Relaxed structures from a DFT study of the aqueous equilibrium [In(H2O)6]³⁺ + CH3S⁻ ⇌ [In(CH3S)(H2O)5]²⁺ + H2O; ligand, in any protonation state: methanethiolate

They can include metastable forms and fragments. Learned potentials proposed many of the starting structures.

A dissolved species (1 C, 13 H, 1 In, 5 O and 1 S atoms, charge +2, singlet), relaxed in B3LYP-D4 in a continuum of water:
21
pbc="F F F"
In 0.038 0.364 -0.074
C -0.119 -2.505 -1.728
S -0.012 -0.742 -2.236
H 0.734 -2.791 -1.099
H -0.092 -3.095 -2.655
H -1.058 -2.711 -1.199
O 0.935 2.37 -0.7
O -1.983 1.416 -0.16
O -0.805 -1.211 1.334
O 0.121 1.441 1.9
O 2.083 -0.274 0.696
H 0.331 2.927 -1.221
H 1.749 2.297 -1.228
H -2.364 1.637 0.708
H -2.679 0.935 -0.641
H -0.133 -1.837 1.655
H -1.51 -1.76 0.948
H -0.594 1.21 2.517
H 0.116 2.411 1.831
H 2.76 -0.42 0.013
H 2.482 0.337 1.339

A dissolved species (1 C, 15 H, 1 In, 6 O and 1 S atoms, charge +2, singlet), relaxed in B3LYP-D4 in a continuum of water:
24
pbc="F F F"
In 0.191 -0.074 0.22
C -0.865 2.687 -1.319
S 0.556 2.284 -0.231
H -0.806 2.143 -2.271
H -0.803 3.766 -1.522
H -1.82 2.472 -0.825
O 2.234 -0.374 1.351
O -0.006 -2.217 0.716
O 1.811 -0.945 -1.389
O -2.138 -0.023 0.558
O -0.864 -0.767 -1.772
O -0.121 0.153 2.581
H -1.429 -0.103 -2.201
H 2.452 -0.278 -1.686
H -0.45 -0.654 3.011
H 3.031 -0.085 0.877
H -0.434 -2.753 0.026
H -2.651 -0.569 -0.06
H -0.15 -0.959 -2.404
H -2.421 -0.301 1.445
H -0.753 0.849 2.826
H 2.246 0.087 2.207
H 0.84 -2.657 0.913
H 2.347 -1.681 -1.05

A dissolved species (1 C, 11 H, 1 In, 4 O and 1 S atoms, charge +2, singlet), relaxed in B3LYP-D4 in a continuum of water:
18
pbc="F F F"
In 0.412 -0.046 0.173
C -1.232 -1.163 -2.465
S 0.473 -1.384 -1.819
H -1.279 -1.762 -3.386
H -1.431 -0.112 -2.709
H -1.981 -1.536 -1.755
O -0.003 -0.749 2.215
O 0.829 2.105 0.34
O 2.566 -0.215 0.874
O -1.737 0.669 0.309
H -2.383 -0.06 0.289
H -0.772 -0.34 2.651
H 1.616 2.335 0.867
H 2.862 -1.124 1.058
H 0.099 2.648 0.687
H 3.217 0.153 0.251
H 0.739 -0.68 2.842
H -1.992 1.261 -0.42

A dissolved species (1 C, 13 H, 1 In, 5 O and 1 S atoms, charge +2, singlet), relaxed in B3LYP-D4 in a continuum of water:
21
pbc="F F F"
In -0.261 0.113 0.354
C 1.919 1.618 -1.652
S 0.799 2.194 -0.316
H 2.424 2.514 -2.04
H 2.675 0.921 -1.267
H 1.358 1.144 -2.468
O 1.021 -0.417 2.158
O -1.288 -1.748 1.079
O 0.851 -1.457 -0.864
O -1.957 0.023 -1.174
O -1.763 0.98 1.832
H 0.978 -1.349 2.434
H 1.967 -0.208 2.072
H -1.246 -2.501 0.463
H -2.228 -1.632 1.3
H 0.68 -1.394 -1.821
H 1.818 -1.407 -0.772
H -2.269 -0.875 -1.381
H -1.766 0.443 -2.03
H -1.366 1.369 2.63
H -2.346 1.666 1.464

A dissolved species with 12 outer waters (1 C, 37 H, 1 In, 17 O and 1 S atoms, charge +2, singlet), relaxed in B3LYP-D4 in a continuum of water:
57
pbc="F F F"
In -0.344 -0.742 0.098
C 0.164 -2.926 -2.414
S -1.023 -1.555 -2.141
H 1.191 -2.551 -2.5
H -0.12 -3.416 -3.356
H 0.107 -3.659 -1.598
O 0.327 1.347 -0.512
O -2.379 0.146 0.536
O -0.913 -2.636 1.176
O 0.152 -0.032 2.179
O 1.72 -1.572 0.128
H -0.362 1.796 -1.072
H 1.133 1.345 -1.109
H -2.378 0.883 1.214
H -2.872 0.494 -0.265
H -0.295 -2.947 1.897
H -1.808 -2.549 1.584
H -0.564 -0.234 2.845
H 0.266 0.954 2.206
H 2.384 -1.324 -0.58
H 2.172 -1.508 1.002
O -1.86 -0.392 3.908
H -2.488 -1.017 3.477
H -1.707 -0.725 4.805
O 0.285 2.648 1.893
H 1.019 3.212 2.179
H 0.441 2.43 0.946
O 0.095 0.822 -3.983
H 0.007 0.634 -4.93
H -0.231 0.014 -3.511
O -1.348 2.454 -2.339
H -1.315 3.409 -2.505
H -0.88 2.022 -3.094
O -2.391 1.997 2.475
H -1.506 2.404 2.368
H -2.266 1.328 3.179
O 0.737 -3.493 3.106
H 1.485 -2.855 3.08
H 1.125 -4.352 2.88
O -3.614 1.145 -1.583
H -3.859 0.489 -2.253
H -2.863 1.654 -1.973
O 2.242 1.376 -2.356
H 1.605 1.249 -3.095
H 2.67 2.257 -2.486
O 3.449 -0.952 -1.774
H 4.347 -0.813 -1.436
H 3.124 -0.054 -2.042
O 3.445 3.827 -2.568
H 4.25 3.824 -3.11
H 2.88 4.503 -2.976
O 2.462 -1.382 2.738
H 3.222 -0.977 3.182
H 1.727 -0.729 2.768
O -3.336 -1.87 2.142
H -4.225 -2.251 2.089
H -3.288 -1.148 1.475

A dissolved species with 12 outer waters (1 C, 39 H, 1 In, 18 O and 1 S atoms, charge +2, singlet), relaxed in B3LYP-D4 in a continuum of water:
60
pbc="F F F"
In -0.799 0.346 0.305
C -1.785 2.676 -1.974
S -0.511 2.604 -0.66
H -1.532 1.999 -2.799
H -1.805 3.71 -2.344
H -2.774 2.418 -1.573
O 1.106 0.61 1.628
O -0.789 -1.562 1.365
O 1.008 -0.674 -0.911
O -3.088 0.351 0.703
O -1.745 -0.55 -1.621
O -1.227 1.336 2.589
H -2.617 -0.99 -1.49
H 1.647 0.011 -1.234
H -1.91 0.816 3.062
H 1.99 0.921 1.291
H -1.408 -2.268 1.018
H -3.588 -0.33 0.194
H -1.193 -1.197 -2.116
H -3.294 0.159 1.647
H -1.612 2.238 2.476
H 0.84 1.183 2.364
H 0.121 -1.953 1.354
H 1.476 -1.274 -0.279
O 2.399 1.472 -1.784
H 1.611 2.045 -1.69
H 2.696 1.538 -2.725
O -2.386 -3.48 0.424
H -1.844 -3.97 -0.256
H -2.662 -4.141 1.078
O 3.307 1.542 -4.363
H 3.768 2.365 -4.592
H 2.604 1.465 -5.028
O 0 -2.365 -2.748
H 0.331 -2.31 -3.657
H 0.598 -1.807 -2.193
O 1.795 -2.414 1.02
H 2.629 -2.031 1.403
H 2.006 -3.323 0.759
O 4.071 -1.202 1.827
H 3.952 -0.307 1.428
H 4.147 -1.044 2.781
O 4.577 3.561 1.757
H 4.104 4.363 1.483
H 5.5 3.726 1.504
O -2.158 3.815 1.86
H -1.75 4.587 2.282
H -1.653 3.684 1.026
O 3.526 1.253 0.69
H 3.913 2.096 1.027
H 3.294 1.4 -0.256
O -0.907 -4.625 -1.501
H -0.506 -3.861 -1.982
H -0.158 -5.146 -1.174
O -4.037 -1.718 -0.775
H -3.608 -2.503 -0.353
H -4.848 -2.018 -1.21
O -3.393 -0.21 3.387
H -4.13 0.13 3.918
H -3.299 -1.143 3.637
